Relaxed structures from a DFT study of a free-standing (100) film of 3 cation layers cut from monoclinic (P21/c) ZrO2; bare

They can include metastable forms, forms that only their symmetry keeps from distorting, and reference structures, such as a clean host or a free molecule. Many lattices were held, and may come from another functional. Learned potentials proposed many of the starting structures, and made any amorphous part.

A film (12 O and 6 Zr atoms), relaxed in r2SCAN+rVV10:
18
Lattice="5.2336 0 0 0 5.2913 0 0 0 21.1" pbc="T T F"
O 0.952 1.312 7.018
O 1.656 3.957 7.018
Zr 2.229 0.26 8.064
Zr 0.379 2.905 8.064
O 3.862 1.563 8.842
O 3.981 4.209 8.842
O 1.337 1.703 9.497
O 1.273 4.349 9.497
Zr 4.917 0.317 10.276
Zr 2.927 2.963 10.275
O 4.337 2.033 11.427
O 3.508 4.678 11.428
O 0.832 0.243 11.946
O 1.778 2.889 11.945
Zr 0.495 2.034 13.095
Zr 2.117 4.68 13.096
O 2.001 1.086 14.081
O 0.612 3.731 14.082

A film (12 O and 6 Zr atoms), relaxed in r2SCAN+rVV10:
18
Lattice="5.2336 0 0 0 5.2913 0 0 0 20.7" pbc="T T F"
O 0.973 1.35 6.999
O 1.65 3.995 7
Zr 2.282 0.303 8.017
Zr 0.34 2.948 8.017
O 3.876 1.578 8.783
O 3.98 4.224 8.783
O 1.351 1.755 9.466
O 1.273 4.4 9.466
Zr 5.061 0.402 10.262
Zr 2.796 3.048 10.262
O 4.461 2.302 11.13
O 3.395 4.948 11.13
O 0.809 0.42 12.144
O 1.812 3.067 12.144
Zr 5.162 2.236 12.963
Zr 2.697 4.882 12.963
O 3.63 1.142 13.701
O 4.226 3.787 13.7

A film (12 O and 6 Zr atoms), relaxed in r2SCAN+rVV10:
18
Lattice="5.2336 0 0 0 5.2913 0 0 0 21.1" pbc="T T F"
O 0.965 1.312 7.023
O 1.663 3.952 7.052
Zr 2.255 0.267 8.065
Zr 0.366 2.903 8.071
O 3.876 1.547 8.846
O 4.004 4.222 8.8
O 1.352 1.699 9.492
O 1.276 4.361 9.533
Zr 4.964 0.333 10.266
Zr 2.868 2.988 10.279
O 4.516 2.217 11.237
O 3.464 4.786 11.302
O 1.973 2.86 12.061
O 0.848 0.368 12.164
Zr 5.204 1.99 13.096
Zr 2.245 4.628 13.071
O 3.619 0.84 13.719
O 0.698 3.577 14.077
